Relaxed crystal structures

Rh2MnSb (I4/mmm), relaxed in PBE:
{"group": "I4/mmm", "cell": {"a": 4.155, "c": 7.187}, "sites": [["Mn", "2a", 0, 0, 0], ["Sb", "2b", 0, 0, 0.5], ["Rh", "4d", 0, 0.5, 0.25]]}

Mn2OsPdSb2 (P-4m2), relaxed in PBE:
{"group": "P-4m2", "cell": {"a": 4.335, "c": 6.182}, "sites": [["Os", "1a", 0, 0, 0], ["Pd", "1c", 0.5, 0.5, 0.5], ["Mn", "2g", 0, 0.5, 0.237], ["Sb", "2g", 0, 0.5, 0.7503]]}
